Relaxed structures: Pm-3m NdB6(111) on Pbam Ru5Si3(100)

4 cells of NdB6(111) on 3 of Ru5Si3(100), with [1-21] along [010]; the film is strained by +3.3% and −3.2% in the plane and +0.1% along its normal. The learned potential PET-MAD placed the film on the substrate, for up to three pairs of terminations. DFT then relaxed up to 6 Å on each side of the interface, with the rest of the substrate held and the rest of the film rigid, and the same atoms of each slab alone.

The interface (120 B, 20 Nd, 75 Ru and 45 Si atoms), relaxed in r2SCAN+rVV10:
260
Lattice="0 9.7748 0 -12.0485 0 0 0 0 38.4" pbc="T T F"
Ru -8.031 4.782 7.324
Ru -4.015 4.782 7.324
Ru 0.001 4.782 7.324
Si -12.047 9.691 7.251
Si -8.031 9.691 7.251
Si -4.015 9.691 7.251
Ru -8.033 2.204 7.859
Ru -4.016 2.204 7.859
Ru 0 2.204 7.859
Si -10.037 6.174 7.878
Si -6.021 6.174 7.878
Si -2.005 6.174 7.878
Ru -10.04 8.826 7.994
Ru -6.024 8.826 7.994
Ru -2.008 8.826 7.994
Ru -10.038 3.705 8.671
Ru -6.022 3.705 8.671
Ru -2.006 3.705 8.671
Ru -12.045 7.21 8.767
Ru -8.029 7.21 8.767
Ru -4.013 7.21 8.767
Si -10.039 1.313 9.011
Si -6.023 1.313 9.011
Si -2.006 1.313 9.011
Ru -8.033 0.001 9.745
Ru -4.016 0.001 9.745
Ru 0 0.001 9.745
Si -12.046 4.933 9.656
Si -8.03 4.933 9.656
Si -4.014 4.933 9.656
Ru -12.047 2.692 10.431
Ru -8.031 2.692 10.431
Ru -4.015 2.692 10.431
Ru -10.039 5.912 10.436
Ru -6.022 5.912 10.436
Ru -2.006 5.912 10.436
Si -10.039 8.441 10.383
Si -6.023 8.441 10.383
Si -2.007 8.441 10.383
Ru -10.04 1.119 11.403
Ru -6.024 1.119 11.403
Ru -2.007 1.119 11.403
Ru -12.047 7.547 11.405
Ru -8.031 7.547 11.405
Ru -4.015 7.547 11.405
Si -10.039 3.577 11.539
Si -6.023 3.577 11.539
Si -2.007 3.577 11.539
Si -8.032 0 12.226
Si -4.016 0 12.226
Si 0 0 12.226
Ru -8.032 4.887 12.226
Ru -4.016 4.887 12.226
Ru 0 4.887 12.226
Si -10.04 6.221 12.906
Si -6.024 6.221 12.906
Si -2.008 6.221 12.906
Ru -8.032 2.219 13.05
Ru -4.016 2.219 13.05
Ru 0 2.219 13.05
Ru -10.04 8.706 13.092
Ru -6.024 8.706 13.092
Ru -2.008 8.706 13.092
Ru -10.04 3.818 13.975
Ru -6.024 3.818 13.975
Ru -2.008 3.818 13.975
Ru -8.032 7.107 14.017
Ru -4.016 7.107 14.017
Ru 0 7.107 14.017
Si -10.06 1.335 14.16
Si -6.011 1.326 14.21
Si -1.996 1.337 14.189
Si -8.035 4.857 14.792
Si -3.996 4.87 14.797
Si -0.016 4.879 14.793
Ru -3.972 9.747 14.849
Ru -8.056 9.75 14.811
Ru -0.006 9.75 14.806
Si -6.024 8.401 15.447
Si -10.076 8.428 15.467
Si -1.995 8.455 15.496
Ru -8.041 2.59 15.626
Ru -3.993 2.591 15.633
Ru -0.006 2.653 15.645
Ru -10.044 6.001 15.604
Ru -6.022 5.999 15.635
Ru -2.001 6.075 15.666
Si -5.998 3.504 16.517
Ru -5.947 0.885 16.688
Ru -1.877 0.945 16.687
Ru -10.189 0.997 16.664
Si -10.035 3.522 16.66
Si -2.006 3.455 16.692
Ru -8.059 7.571 16.69
Ru -12.015 7.59 16.813
Ru -4.053 7.567 16.754
Si -8.147 0.151 17.189
Ru -3.946 4.822 17.247
Ru -7.978 4.797 17.261
Ru -0.027 4.839 17.274
Si -3.886 0.044 17.492
Si -10.189 6.349 17.922
Si -12.018 9.665 17.927
Si -6.092 6.478 17.974
Si -2.03 6.255 18.069
Ru -7.974 2.356 18.267
Ru -3.904 2.325 18.352
Ru -12.042 2.226 18.508
Ru -2.096 8.589 18.647
Ru -9.814 8.697 18.708
Ru -5.926 4.172 18.945
Si -9.914 1.392 19.041
Ru -10.05 4.208 19.003
Ru -7.039 9.053 18.99
Si -2.038 1.197 19.099
Si -5.96 1.539 19.093
Ru -1.888 4.105 19.064
Ru -8.202 6.578 19.127
Ru -4.16 6.549 19.309
Ru -12.028 6.375 19.581
B -11.78 4.367 20.407
B -10.864 2.806 20.506
B -4.739 2.744 20.564
B -0.614 2.864 20.574
B -8.575 9.225 20.556
B -6.55 2.811 20.71
B -9.387 7.661 20.654
B -2.501 9.273 20.707
B -7.623 7.793 20.753
B -3.392 7.824 20.81
B -1.678 7.781 20.766
B -5.619 4.209 20.946
Nd -11.794 0.039 21.155
Nd -5.302 0.008 21.429
Nd -8.442 4.916 21.392
Nd -2.604 5.107 21.473
B -8.685 0.718 21.645
B -9.602 2.207 21.621
B -7.81 2.212 21.645
B -10.67 7.108 21.622
B -2.564 0.791 21.718
B -3.504 2.265 21.68
B -1.724 2.292 21.705
B -11.64 5.558 21.651
B -4.66 7.12 21.701
B -0.468 7.123 21.676
B -6.44 7.152 21.748
B -5.534 5.6 21.787
B -9.548 1.217 23.101
B -7.773 1.23 23.093
B -8.68 2.723 23.094
B -2.609 2.782 23.132
B -10.705 6.099 23.079
B -0.436 6.128 23.136
B -11.56 7.618 23.083
B -3.479 1.279 23.172
B -1.707 1.285 23.16
B -6.464 6.153 23.18
B -4.683 6.156 23.21
B -5.552 7.634 23.171
Nd -11.653 3.399 23.387
Nd -8.646 8.266 23.49
Nd -2.462 8.262 23.471
Nd -5.579 3.396 23.588
B -10.754 0.657 24.085
B -6.511 0.668 24.073
B -4.714 0.681 24.117
B -0.467 0.663 24.088
B -8.619 4.022 24.116
B -9.49 5.533 24.078
B -7.717 5.544 24.103
B -3.454 5.565 24.142
B -1.673 5.556 24.123
B -11.618 8.924 24.095
B -5.593 8.948 24.134
B -2.585 4.058 24.152
B -11.624 1.178 25.513
B -5.623 1.189 25.521
B -9.505 4.563 25.536
B -7.733 4.553 25.543
B -8.617 6.065 25.514
B -2.566 6.069 25.544
B -0.465 9.446 25.53
B -10.739 9.453 25.53
B -6.5 9.462 25.536
B -3.459 4.572 25.569
B -1.692 4.567 25.559
B -4.723 9.468 25.554
Nd -8.613 1.831 25.98
Nd -2.588 1.831 25.98
Nd -11.625 6.719 25.98
Nd -5.6 6.719 25.98
B -11.624 2.489 26.507
B -5.599 2.489 26.507
B -10.735 3.972 26.494
B -6.492 3.972 26.493
B -4.71 3.972 26.494
B -0.468 3.972 26.493
B -8.611 7.377 26.507
B -2.587 7.377 26.507
B -9.504 8.86 26.493
B -7.723 8.859 26.494
B -3.48 8.86 26.493
B -1.698 8.859 26.494
B -10.734 2.987 27.944
B -6.494 2.986 27.942
B -4.71 2.987 27.944
B -0.47 2.986 27.942
B -11.628 4.48 27.931
B -5.604 4.48 27.931
B -9.506 7.874 27.942
B -7.722 7.875 27.944
B -3.482 7.874 27.942
B -1.697 7.875 27.944
B -8.616 9.367 27.931
B -2.592 9.367 27.931
Nd -11.62 0.219 28.364
Nd -5.596 0.219 28.364
Nd -8.608 5.106 28.364
Nd -2.584 5.106 28.364
B -8.614 0.9 28.933
B -2.59 0.9 28.933
B -9.494 2.375 28.915
B -7.733 2.372 28.914
B -3.47 2.375 28.915
B -1.709 2.372 28.914
B -11.626 5.787 28.933
B -5.602 5.787 28.933
B -10.746 7.259 28.914
B -6.482 7.262 28.915
B -4.721 7.259 28.914
B -0.457 7.262 28.915
B -9.486 1.414 30.407
B -7.739 1.412 30.408
B -3.462 1.414 30.407
B -1.714 1.412 30.408
B -8.611 2.873 30.387
B -2.587 2.873 30.387
B -10.751 6.299 30.408
B -6.474 6.301 30.407
B -4.726 6.299 30.408
B -0.45 6.301 30.407
B -11.624 7.76 30.387
B -5.599 7.76 30.387
Nd -11.636 3.528 30.728
Nd -5.612 3.528 30.728
Nd -8.624 8.415 30.728
Nd -2.6 8.415 30.728
B -10.81 0.778 31.145
B -6.413 0.776 31.139
B -4.786 0.778 31.145
B -0.388 0.776 31.139
B -8.608 4.287 31.141
B -2.584 4.287 31.141
B -9.425 5.663 31.139
B -7.798 5.665 31.145
B -3.4 5.663 31.139
B -1.774 5.665 31.145
B -11.621 9.174 31.141
B -5.596 9.174 31.141

The strained slab of Pm-3m NdB6(111) alone (120 B and 20 Nd atoms), relaxed in r2SCAN+rVV10:
140
Lattice="0 9.7748 0 -12.0485 0 0 0 0 24" pbc="T T F"
B -10.786 2.789 6.9
B -6.377 2.789 6.899
B -4.762 2.789 6.9
B -0.353 2.79 6.899
B -11.594 4.186 6.898
B -5.57 4.186 6.898
B -9.39 7.677 6.899
B -7.774 7.677 6.9
B -3.365 7.677 6.899
B -1.75 7.677 6.9
B -8.582 9.074 6.898
B -2.558 9.074 6.898
Nd -11.595 0.098 7.423
Nd -5.571 0.098 7.423
Nd -8.584 4.986 7.423
Nd -2.559 4.986 7.423
B -8.581 0.691 7.702
B -2.557 0.691 7.702
B -9.456 2.185 7.661
B -7.707 2.185 7.66
B -3.432 2.185 7.661
B -1.683 2.185 7.66
B -11.593 5.578 7.702
B -5.569 5.578 7.702
B -10.72 7.072 7.66
B -6.444 7.072 7.661
B -4.695 7.072 7.66
B -0.42 7.072 7.661
B -9.471 1.221 9.14
B -7.691 1.221 9.139
B -3.447 1.221 9.14
B -1.666 1.221 9.139
B -8.582 2.714 9.114
B -2.557 2.714 9.114
B -10.703 6.108 9.139
B -6.459 6.108 9.14
B -4.679 6.108 9.139
B -0.435 6.108 9.14
B -11.594 7.601 9.114
B -5.569 7.601 9.114
Nd -11.59 3.389 9.69
Nd -5.566 3.389 9.69
Nd -8.578 8.277 9.69
Nd -2.554 8.277 9.69
B -10.705 0.64 10.101
B -6.457 0.641 10.101
B -4.681 0.64 10.101
B -0.433 0.641 10.101
B -8.581 4.01 10.12
B -2.557 4.01 10.12
B -9.469 5.528 10.101
B -7.693 5.528 10.101
B -3.445 5.528 10.101
B -1.668 5.528 10.101
B -11.594 8.897 10.12
B -5.569 8.897 10.12
B -11.592 1.149 11.527
B -5.568 1.149 11.527
B -9.468 4.534 11.543
B -7.694 4.534 11.542
B -3.443 4.534 11.543
B -1.67 4.534 11.542
B -8.58 6.037 11.527
B -2.556 6.037 11.527
B -10.706 9.421 11.542
B -6.455 9.422 11.543
B -4.682 9.421 11.542
B -0.431 9.422 11.543
Nd -8.58 1.8 11.981
Nd -2.556 1.8 11.981
Nd -11.592 6.688 11.981
Nd -5.568 6.688 11.981
B -11.591 2.458 12.507
B -5.567 2.458 12.507
B -10.702 3.94 12.494
B -6.46 3.941 12.493
B -4.678 3.94 12.494
B -0.436 3.941 12.493
B -8.579 7.346 12.507
B -2.555 7.346 12.507
B -9.472 8.828 12.493
B -7.69 8.828 12.494
B -3.448 8.828 12.493
B -1.666 8.828 12.494
B -10.701 2.956 13.945
B -6.462 2.955 13.943
B -4.677 2.956 13.945
B -0.438 2.955 13.943
B -11.596 4.449 13.931
B -5.572 4.449 13.931
B -9.474 7.842 13.943
B -7.689 7.844 13.945
B -3.45 7.842 13.943
B -1.665 7.844 13.945
B -8.584 9.336 13.931
B -2.559 9.336 13.931
Nd -11.588 0.188 14.364
Nd -5.564 0.188 14.364
Nd -8.576 5.075 14.364
Nd -2.551 5.075 14.364
B -8.582 0.869 14.933
B -2.558 0.869 14.933
B -9.461 2.343 14.916
B -7.701 2.34 14.914
B -3.437 2.343 14.916
B -1.677 2.34 14.914
B -11.594 5.756 14.933
B -5.57 5.756 14.933
B -10.713 7.228 14.914
B -6.449 7.231 14.916
B -4.689 7.228 14.914
B -0.425 7.231 14.916
B -9.454 1.383 16.408
B -7.706 1.38 16.408
B -3.43 1.383 16.408
B -1.682 1.38 16.408
B -8.579 2.842 16.387
B -2.555 2.842 16.387
B -10.719 6.268 16.408
B -6.442 6.27 16.408
B -4.694 6.268 16.408
B -0.417 6.27 16.408
B -11.591 7.729 16.387
B -5.567 7.729 16.387
Nd -11.604 3.496 16.728
Nd -5.58 3.496 16.728
Nd -8.592 8.384 16.728
Nd -2.567 8.384 16.728
B -10.778 0.746 17.145
B -6.38 0.744 17.139
B -4.754 0.746 17.145
B -0.356 0.744 17.139
B -8.576 4.256 17.141
B -2.552 4.256 17.141
B -9.392 5.632 17.139
B -7.766 5.634 17.145
B -3.368 5.632 17.139
B -1.742 5.634 17.145
B -11.588 9.143 17.141
B -5.564 9.143 17.141

The interface (120 B, 20 Nd, 75 Ru and 45 Si atoms), relaxed in r2SCAN+rVV10:
260
Lattice="0 9.7748 0 -12.0485 0 0 0 0 38.4" pbc="T T F"
Ru -12.04 7.106 7.285
Ru -8.024 7.106 7.285
Ru -4.008 7.106 7.285
Ru -10.042 3.989 7.38
Ru -6.026 3.989 7.38
Ru -2.009 3.989 7.38
Si -10.037 1.579 7.64
Si -6.021 1.579 7.64
Si -2.005 1.579 7.64
Si -10.033 8.34 8.109
Si -6.017 8.34 8.109
Si -2.001 8.34 8.109
Ru -12.045 0.015 8.195
Ru -8.029 0.015 8.195
Ru -4.013 0.015 8.195
Si -8.034 4.946 8.188
Si -4.018 4.946 8.188
Si -0.002 4.946 8.188
Ru -8.032 2.596 8.81
Ru -4.016 2.596 8.81
Ru 0.001 2.596 8.81
Ru -10.041 6.138 9.05
Ru -6.025 6.138 9.05
Ru -2.009 6.138 9.05
Ru -8.034 7.62 9.799
Ru -4.017 7.62 9.799
Ru -0.001 7.62 9.799
Ru -10.04 1.103 9.941
Ru -6.024 1.103 9.941
Ru -2.008 1.103 9.941
Si -10.039 3.579 9.895
Si -6.022 3.579 9.895
Si -2.006 3.579 9.895
Ru -8.032 4.874 10.636
Ru -4.016 4.874 10.636
Ru 0 4.874 10.636
Si -8.033 9.765 10.698
Si -4.016 9.765 10.698
Si 0 9.765 10.698
Si -10.04 6.177 11.444
Si -6.023 6.177 11.444
Si -2.007 6.177 11.444
Ru -8.032 2.233 11.459
Ru -4.016 2.233 11.459
Ru 0 2.233 11.459
Ru -10.041 8.659 11.542
Ru -6.025 8.659 11.542
Ru -2.009 8.659 11.542
Ru -10.04 3.818 12.384
Ru -6.024 3.818 12.384
Ru -2.008 3.818 12.384
Ru -8.032 7.107 12.426
Ru -4.016 7.107 12.426
Ru 0 7.107 12.426
Si -10.04 1.334 12.57
Si -6.024 1.334 12.57
Si -2.008 1.334 12.57
Ru -8.032 0 13.25
Ru -4.016 0 13.25
Ru 0 0 13.25
Si -8.032 4.887 13.25
Si -4.016 4.887 13.25
Si 0 4.887 13.25
Si -10.04 8.441 13.93
Si -6.024 8.441 13.93
Si -2.008 8.441 13.93
Ru -8.032 2.668 14.075
Ru -4.016 2.668 14.075
Ru 0 2.668 14.075
Ru -2.016 5.939 14.099
Ru -10.041 5.955 14.112
Ru -6.011 5.974 14.1
Ru -6.022 1.093 14.918
Ru -10.022 1.162 14.998
Ru -2.034 1.157 14.979
Si -10.029 3.643 15.042
Ru -8.058 7.551 15.061
Ru -3.983 7.553 15.06
Ru -0.017 7.554 15.061
Si -2.018 3.591 15.172
Si -6.003 3.482 15.308
Si -0.01 0.038 15.723
Si -8.011 0.067 15.82
Si -4.039 0.055 15.817
Ru -0.034 4.879 15.837
Ru -4.038 4.85 15.926
Ru -7.915 4.867 15.876
Si -2.032 6.302 16.439
Si -10.013 6.203 16.474
Si -6.009 6.284 16.477
Ru -6.03 8.688 16.523
Ru -10.038 8.774 16.575
Ru -2.024 8.802 16.603
Ru -0.037 2.139 16.725
Ru -7.903 2.209 16.797
Ru -4.14 2.189 16.784
Ru -9.991 3.806 17.422
Ru -2.039 3.726 17.599
Si -9.941 1.252 17.658
Ru -8.031 7.103 17.71
Ru -4.034 7.12 17.724
Ru -0.002 7.123 17.68
Ru -6.006 3.891 17.824
Si -2.125 1.322 17.914
Si -0.006 4.779 18.295
Si -6.021 1.576 18.351
Ru -7.91 9.712 18.53
Ru -4.151 9.722 18.509
Si -8.036 4.769 18.571
Si -4.034 4.833 18.569
Si -6.036 8.188 18.73
Ru -0.052 9.748 18.665
Si -10.09 8.251 18.759
Si -1.966 8.286 18.796
Ru -11.457 2.476 19.205
Ru -10.062 5.907 19.169
Ru -2.004 5.937 19.186
Ru -8.708 2.48 19.54
Ru -3.772 2.559 19.543
Ru -6.056 6.105 19.577
B -7.05 1.058 20.418
B -5.185 1.05 20.43
B -6.132 9.358 20.425
B -0.861 1.152 20.541
B -9.047 4.434 20.645
B -3.145 4.44 20.6
B -11.223 0.973 20.67
B -8.187 5.851 20.667
B -4.011 5.877 20.663
B -0.143 9.361 20.779
B -9.92 5.851 21.12
B -2.342 5.88 21.124
Nd -6.152 3.692 21.251
Nd -0.293 3.915 21.362
Nd -9.065 8.585 21.372
Nd -3.188 8.559 21.352
B -9.944 1.582 21.548
B -2.201 1.638 21.491
B -8.137 1.586 21.615
B -4.048 1.594 21.59
B -3.117 3.157 21.634
B -7.006 6.513 21.63
B -5.214 6.51 21.632
B -6.116 8.075 21.579
B -9.1 3.144 21.654
B -11.253 6.541 21.8
B -0.997 6.545 21.816
B -0.117 8.043 21.755
B -9.088 1.11 23.049
B -3.068 1.102 22.995
B -10.015 2.575 23.035
B -2.196 2.584 23.035
B -8.197 2.609 23.067
B -3.994 2.608 23.053
B -6.108 6.04 23.072
B -6.986 7.559 23.06
B -5.232 7.565 23.056
B -0.09 6.063 23.225
B -0.964 7.547 23.223
B -11.265 7.552 23.207
Nd -6.1 0.557 23.363
Nd -0.057 0.466 23.543
Nd -9.044 5.308 23.534
Nd -3.195 5.329 23.579
B -11.239 3.195 24.031
B -6.986 3.211 24.049
B -5.213 3.202 24.045
B -0.973 3.194 24.04
B -6.102 4.73 24.078
B -0.082 4.706 24.117
B -9.989 8.113 24.092
B -8.217 8.109 24.063
B -4 8.118 24.06
B -2.231 8.114 24.097
B -9.1 9.608 24.087
B -3.097 9.613 24.067
B -6.1 2.688 25.477
B -0.079 2.67 25.471
B -11.236 4.163 25.504
B -6.988 4.19 25.501
B -5.218 4.19 25.501
B -0.973 4.164 25.507
B -9.101 7.582 25.493
B -3.118 7.591 25.495
B -9.984 9.093 25.52
B -8.215 9.084 25.509
B -3.997 9.099 25.501
B -2.23 9.1 25.516
Nd -9.117 2.04 25.946
Nd -3.093 2.04 25.946
Nd -6.105 6.928 25.946
Nd -0.081 6.928 25.946
B -6.104 1.382 26.472
B -0.08 1.382 26.472
B -10.009 4.787 26.459
B -8.227 4.787 26.459
B -3.985 4.787 26.459
B -2.203 4.787 26.459
B -9.116 6.27 26.472
B -3.092 6.27 26.472
B -11.239 9.675 26.459
B -6.997 9.674 26.459
B -5.215 9.675 26.459
B -0.973 9.674 26.459
B -11.238 0.884 27.91
B -6.999 0.886 27.908
B -5.214 0.884 27.91
B -0.975 0.886 27.908
B -9.121 4.279 27.896
B -3.096 4.279 27.896
B -10.011 5.773 27.908
B -8.226 5.772 27.91
B -3.987 5.773 27.908
B -2.202 5.772 27.91
B -6.109 9.166 27.896
B -0.084 9.166 27.896
Nd -6.1 3.653 28.329
Nd -0.076 3.653 28.329
Nd -9.113 8.54 28.329
Nd -3.088 8.54 28.329
B -9.998 1.497 28.881
B -8.238 1.5 28.879
B -3.974 1.497 28.881
B -2.214 1.5 28.879
B -9.119 2.972 28.898
B -3.095 2.972 28.898
B -11.25 6.387 28.879
B -6.986 6.384 28.881
B -5.226 6.387 28.879
B -0.962 6.384 28.881
B -6.107 7.859 28.898
B -0.082 7.859 28.898
B -9.116 0.999 30.352
B -3.092 0.999 30.352
B -9.991 2.458 30.373
B -8.243 2.46 30.373
B -3.967 2.458 30.373
B -2.219 2.46 30.373
B -6.104 5.886 30.352
B -0.08 5.886 30.352
B -11.255 7.347 30.373
B -6.979 7.345 30.373
B -5.231 7.347 30.373
B -0.954 7.345 30.373
Nd -6.116 0.344 30.693
Nd -0.092 0.344 30.693
Nd -9.128 5.231 30.693
Nd -3.104 5.231 30.693
B -11.315 3.094 31.11
B -6.917 3.096 31.104
B -5.291 3.094 31.11
B -0.893 3.096 31.104
B -6.101 4.472 31.106
B -0.077 4.472 31.106
B -9.929 7.984 31.104
B -8.303 7.981 31.11
B -3.905 7.984 31.104
B -2.279 7.981 31.11
B -9.113 9.36 31.106
B -3.089 9.36 31.106

The interface (120 B, 20 Nd, 75 Ru and 45 Si atoms), relaxed in r2SCAN+rVV10:
260
Lattice="0 9.7748 0 -12.0485 0 0 0 0 38.4" pbc="T T F"
Ru -8.035 2.037 7.305
Ru -4.019 2.037 7.305
Ru -0.003 2.037 7.305
Si -10.04 6.086 7.442
Si -6.024 6.086 7.442
Si -2.008 6.086 7.442
Ru -10.039 8.728 7.498
Ru -6.023 8.728 7.498
Ru -2.007 8.728 7.498
Ru -10.036 3.737 8.187
Ru -6.019 3.737 8.187
Ru -2.003 3.737 8.187
Ru -12.046 7.212 8.207
Ru -8.03 7.212 8.207
Ru -4.014 7.212 8.207
Si -10.043 1.223 8.301
Si -6.027 1.223 8.301
Si -2.011 1.223 8.301
Si -12.045 4.924 8.954
Si -8.028 4.924 8.954
Si -4.012 4.924 8.954
Ru -8.033 0.005 9.121
Ru -4.017 0.005 9.121
Ru -0.001 0.005 9.121
Ru -12.045 2.69 9.792
Ru -8.029 2.69 9.792
Ru -4.013 2.69 9.792
Si -10.04 8.495 9.818
Si -6.024 8.495 9.818
Si -2.008 8.495 9.818
Ru -10.038 5.947 9.889
Ru -6.022 5.947 9.889
Ru -2.006 5.947 9.889
Ru -10.039 1.133 10.754
Ru -6.023 1.133 10.754
Ru -2.007 1.133 10.754
Ru -8.032 7.548 10.799
Ru -4.016 7.548 10.799
Ru 0.001 7.548 10.799
Si -10.038 3.597 10.886
Si -6.022 3.597 10.886
Si -2.006 3.597 10.886
Si -8.032 0.003 11.638
Si -4.016 0.003 11.638
Si 0 0.003 11.638
Ru -12.047 4.879 11.609
Ru -8.031 4.879 11.609
Ru -4.015 4.879 11.609
Si -10.04 6.221 12.28
Si -6.024 6.221 12.28
Si -2.008 6.221 12.28
Ru -8.032 2.219 12.425
Ru -4.016 2.219 12.425
Ru 0 2.219 12.425
Ru -10.04 8.706 12.467
Ru -6.024 8.706 12.467
Ru -2.008 8.706 12.467
Ru -10.04 3.818 13.35
Ru -6.024 3.818 13.35
Ru -2.008 3.818 13.35
Ru -8.032 7.107 13.392
Ru -4.016 7.107 13.392
Ru 0 7.107 13.392
Si -10.04 1.334 13.537
Si -6.024 1.334 13.537
Si -2.008 1.334 13.537
Ru -4.016 0 14.213
Si -12.033 4.887 14.195
Si -8.047 4.888 14.195
Si -4.016 4.877 14.163
Ru -12.045 9.759 14.222
Ru -8.035 9.759 14.223
Si -10.04 8.438 14.94
Si -6.015 8.439 14.871
Si -2.018 8.437 14.87
Ru -4.015 2.649 15.031
Ru -8.027 2.676 15.048
Ru -0.005 2.676 15.048
Ru -10.04 6.012 15.029
Ru -6.032 5.959 15.043
Ru -2 5.958 15.042
Ru -10.04 1.044 15.958
Ru -5.997 0.985 15.993
Ru -2.035 0.982 15.993
Si -6.034 3.588 16.019
Si -1.997 3.585 16.024
Ru -4.015 7.59 16.034
Ru -7.982 7.555 16.068
Ru -0.05 7.555 16.067
Si -10.04 3.489 16.2
Si -8.019 0.011 16.728
Si -0.012 0.012 16.725
Ru -4.016 4.911 16.705
Ru -11.938 4.912 16.803
Ru -8.14 4.912 16.804
Si -4.016 9.765 16.93
Si -6.056 6.274 17.401
Si -1.977 6.278 17.398
Si -10.04 6.37 17.42
Ru -8.019 2.276 17.62
Ru -4.013 2.305 17.603
Ru -0.01 2.277 17.621
Ru -10.042 8.723 17.732
Ru -5.975 8.652 17.959
Ru -2.059 8.65 17.965
Si -10.039 1.311 18.546
Si -5.982 1.355 18.452
Si -2.047 1.359 18.453
Ru -6.054 3.902 18.469
Ru -1.975 3.911 18.472
Ru -4.019 7.118 18.665
Ru -12.038 7.096 18.764
Ru -8.044 7.101 18.762
Ru -10.035 3.686 18.873
Si -4.017 4.812 19.059
Ru -7.937 0.03 19.169
Ru -0.095 0.029 19.166
Si -8.022 4.797 19.255
Si 0.001 4.791 19.254
Ru -4.014 0.325 19.588
B -6.213 8.733 20.405
B -1.804 8.734 20.409
B -4.943 3.8 20.609
B -3.08 3.802 20.609
B -6.96 7.14 20.647
B -10.032 2.405 20.679
B -4.011 2.355 20.668
B -1.055 7.142 20.654
B -7.978 8.433 20.672
B -0.04 8.437 20.673
B -10.91 3.865 20.855
B -9.157 3.866 20.854
Nd -10.036 6.525 21.169
Nd -6.838 1.806 21.273
Nd -1.183 1.806 21.272
Nd -4.008 6.496 21.429
B -4.97 9.298 21.519
B -3.05 9.298 21.519
B -10.032 0.988 21.554
B -10.917 9.248 21.593
B -9.149 9.247 21.592
B -4.01 1.081 21.678
B -6.074 4.415 21.714
B -1.946 4.417 21.713
B -7.846 4.454 21.714
B -0.173 4.453 21.714
B -6.902 5.922 21.737
B -1.116 5.922 21.739
B -10.934 0.499 23.032
B -9.132 0.498 23.032
B -4.01 8.752 22.986
B -4.909 0.475 23.058
B -3.11 0.475 23.058
B -6.982 3.918 23.138
B -1.038 3.917 23.138
B -7.86 5.441 23.141
B -0.159 5.439 23.142
B -10.033 8.794 23.078
B -6.104 5.396 23.191
B -1.915 5.396 23.192
Nd -10.033 3.249 23.411
Nd -6.964 8.189 23.366
Nd -1.053 8.188 23.369
Nd -4.01 3.179 23.453
B -7.91 1.093 24.024
B -6.128 1.081 24.043
B -1.891 1.08 24.043
B -0.107 1.093 24.023
B -7.016 2.596 24.093
B -1.004 2.595 24.093
B -10.926 5.998 24.055
B -9.141 5.999 24.054
B -4.885 5.987 24.117
B -3.134 5.987 24.117
B -10.034 7.497 24.078
B -4.009 7.492 24.078
B -7.028 0.566 25.467
B -0.989 0.566 25.467
B -7.915 2.063 25.492
B -6.132 2.063 25.498
B -1.887 2.062 25.499
B -0.103 2.064 25.491
B -10.033 5.462 25.47
B -4.009 5.485 25.519
B -10.916 6.972 25.503
B -9.151 6.973 25.502
B -4.889 6.989 25.524
B -3.129 6.989 25.523
Nd -7.021 4.814 25.941
Nd -0.997 4.814 25.941
Nd -10.033 9.702 25.941
Nd -4.009 9.702 25.941
B -10.925 2.674 26.454
B -9.143 2.674 26.454
B -4.9 2.674 26.454
B -3.119 2.674 26.454
B -10.032 4.156 26.467
B -4.008 4.156 26.467
B -7.913 7.561 26.454
B -6.131 7.561 26.454
B -1.888 7.561 26.454
B -0.107 7.561 26.454
B -7.02 9.044 26.467
B -0.995 9.044 26.467
B -10.037 2.166 27.891
B -4.012 2.166 27.891
B -10.927 3.66 27.903
B -9.142 3.658 27.905
B -4.902 3.66 27.903
B -3.118 3.658 27.905
B -7.024 7.053 27.891
B -1 7.053 27.891
B -7.915 8.547 27.903
B -6.13 8.546 27.905
B -1.89 8.547 27.903
B -0.106 8.546 27.905
Nd -7.016 1.54 28.324
Nd -0.992 1.54 28.324
Nd -10.028 6.427 28.324
Nd -4.004 6.427 28.324
B -10.035 0.859 28.893
B -4.01 0.859 28.893
B -7.902 4.271 28.876
B -6.142 4.274 28.874
B -1.878 4.271 28.876
B -0.117 4.274 28.874
B -7.022 5.746 28.893
B -0.998 5.746 28.893
B -10.914 9.158 28.876
B -9.154 9.162 28.874
B -4.89 9.158 28.876
B -3.13 9.162 28.874
B -7.02 3.773 30.347
B -0.995 3.773 30.347
B -10.032 8.66 30.347
B -4.008 8.66 30.347
B -10.907 0.345 30.368
B -9.159 0.347 30.368
B -4.882 0.345 30.368
B -3.135 0.347 30.368
B -7.894 5.232 30.368
B -6.147 5.234 30.368
B -1.87 5.232 30.368
B -0.123 5.234 30.368
Nd -10.044 3.118 30.688
Nd -4.02 3.118 30.688
Nd -7.032 8.005 30.688
Nd -1.008 8.005 30.688
B -7.833 0.983 31.099
B -6.206 0.981 31.105
B -1.809 0.983 31.099
B -0.182 0.981 31.105
B -7.017 2.359 31.101
B -0.992 2.359 31.101
B -10.845 5.87 31.099
B -9.219 5.868 31.105
B -4.821 5.87 31.099
B -3.194 5.868 31.105
B -10.029 7.246 31.101
B -4.005 7.246 31.101
